Relaxed structures from a DFT study of La in place of Hf paired with a vacancy of O at the 180° domain wall on (010) in polar orthorhombic (Pca21) Hf0.5Zr0.5O2

They can include metastable forms and reference structures, such as a clean host or a free molecule. Learned potentials proposed many of the starting structures, and made any amorphous part.

The defect with the wall at one place (Hf27LaO111Zr28, charge +1), relaxed in r2SCAN+rVV10:
167
Lattice="5.0629 5.2509 0 -5.0629 5.2509 0 0.001 0.0001 35.2089" pbc="T T T"
O -1.198 1.365 0.23
O -3.745 6.496 0.232
O 1.318 6.496 0.232
O -1.198 6.616 0.23
Hf 0.092 2.794 1.145
Zr -2.44 5.065 1.149
Zr 2.623 5.065 1.149
Hf 0.092 8.045 1.145
O -3.094 3.259 2.097
O 1.969 3.259 2.097
O -0.554 4.548 2.125
O -0.554 9.799 2.125
O -0.542 1.928 2.878
O -3.087 5.879 2.904
O 1.975 5.88 2.904
O -0.543 7.179 2.879
Hf 0.097 0.163 3.833
Hf 0.097 5.414 3.834
Zr -2.436 7.688 3.825
Zr 2.627 7.689 3.826
O -1.174 3.852 4.799
O -3.722 3.994 4.796
O 1.341 3.994 4.797
O -1.175 9.102 4.797
O -1.165 1.219 5.215
O -1.165 6.469 5.218
O -3.711 6.626 5.22
O 1.352 6.626 5.219
Hf 0.08 2.779 6.145
Zr 2.613 5.068 6.148
Hf 0.079 8.03 6.146
Zr -2.452 5.069 6.152
O -3.146 3.278 7.135
O 1.916 3.279 7.138
O -0.607 4.516 7.167
O -0.603 9.772 7.157
O -0.593 1.904 7.867
O -3.132 5.888 7.897
O 1.923 5.895 7.893
O -0.593 7.16 7.873
Hf 0.074 0.149 8.834
Hf 0.078 5.407 8.832
Zr -2.457 7.693 8.829
Zr 2.61 7.683 8.821
O -1.192 3.835 9.836
O -3.744 3.987 9.822
O 1.318 4.012 9.819
O -1.201 9.091 9.818
O -1.174 6.45 10.236
O 3.884 6.453 10.216
O -3.728 6.628 10.221
O 1.344 6.631 10.237
Hf 0.061 2.765 11.149
Zr -2.467 5.049 11.146
Zr 2.588 5.082 11.174
Hf 0.063 8.018 11.157
O 1.89 3.286 12.127
O 1.871 8.533 12.194
O -0.655 9.747 12.166
O -0.666 4.479 12.262
O -0.641 1.901 12.851
O -3.154 5.897 12.859
O -0.593 7.133 12.892
O 1.892 5.901 12.966
Hf 0.084 0.133 13.8
Zr -2.463 7.672 13.779
Hf 0.057 5.391 13.881
Zr 2.622 7.715 13.882
O 1.342 3.919 14.795
O -1.201 9.098 14.835
O -3.747 4.008 14.885
O 1.273 1.418 15.111
O -1.192 3.831 15.093
O 3.888 6.384 15.136
O -1.235 6.423 15.233
O 1.327 6.665 15.353
Zr 2.58 5.042 16.041
Zr -2.543 5.125 16.239
Hf -0.041 8.001 16.236
Hf 0.143 2.684 16.276
O 0.993 4.348 17.274
O 3.641 3.991 17.413
O 1.342 8.881 17.429
O -3.428 6.788 17.524
O -1.237 1.769 17.56
O -1.507 4.517 17.842
O -0.522 6.909 17.864
La 0.121 0.126 18.831
Zr -2.318 2.795 18.988
Hf 0.123 5.252 18.968
Zr -2.189 7.715 19.025
O 1.599 4.085 19.907
O 1.401 6.708 19.946
O -0.919 3.817 20.08
O -3.486 4.099 20.131
O -1.004 8.966 20.121
O -1.062 6.433 20.324
O -3.527 6.726 20.334
O -1.165 1.369 20.402
Hf 0.26 2.745 21.417
Zr 2.809 5.084 21.365
Hf 0.307 7.986 21.373
Zr -2.283 5.138 21.454
O -2.984 3.275 22.349
O 2.059 3.308 22.338
O -0.441 9.798 22.339
O -0.45 4.537 22.36
O 1.964 5.963 22.985
O -0.539 7.152 23.022
O -0.489 1.91 23.092
O -3.067 5.925 23.111
Hf 0.156 0.165 24.086
Zr -2.362 2.451 24.08
Hf 0.16 5.432 24.067
Zr -2.376 7.717 24.073
O -3.686 3.875 24.987
O 1.375 3.891 24.98
O -1.14 4.002 24.986
O -1.142 9.245 24.984
O -1.113 1.242 25.441
O -1.108 6.51 25.423
O -3.658 6.628 25.44
O 1.412 6.616 25.407
Hf 0.107 2.806 26.372
Zr -2.423 5.075 26.376
Zr 2.639 5.066 26.386
Hf 0.11 8.051 26.371
O -1.784 3.26 27.3
O -4.324 4.562 27.33
O 0.742 4.561 27.332
O -1.779 8.51 27.302
O 0.725 1.93 28.085
O -1.787 5.898 28.105
O 3.271 5.894 28.113
O 0.736 7.173 28.075
Hf 0.076 0.168 29.062
Hf 0.077 5.419 29.064
Zr -2.457 7.7 29.056
Zr 2.609 7.701 29.055
O 1.328 3.861 29.998
O -1.188 4.002 29.994
O 1.328 9.111 29.996
O -1.188 9.252 29.994
O -1.185 1.373 30.429
O -3.731 6.489 30.425
O 1.331 6.49 30.424
O -1.185 6.624 30.426
Hf 0.063 2.795 31.371
Zr -2.467 5.069 31.376
Zr 2.596 5.07 31.376
Hf 0.063 8.047 31.37
O -1.819 3.261 32.311
O -4.363 4.558 32.336
O 0.699 4.559 32.336
O -1.819 8.512 32.311
O 0.702 1.93 33.094
O -1.82 5.885 33.12
O 3.242 5.885 33.121
O 0.702 7.181 33.093
Hf 0.059 0.171 34.06
Hf 0.059 5.422 34.059
Zr -2.471 7.692 34.053
Zr 2.592 7.691 34.053
O -1.169 3.873 34.983
O -3.716 3.989 34.987
O 1.347 3.989 34.987
O -1.168 9.123 34.983
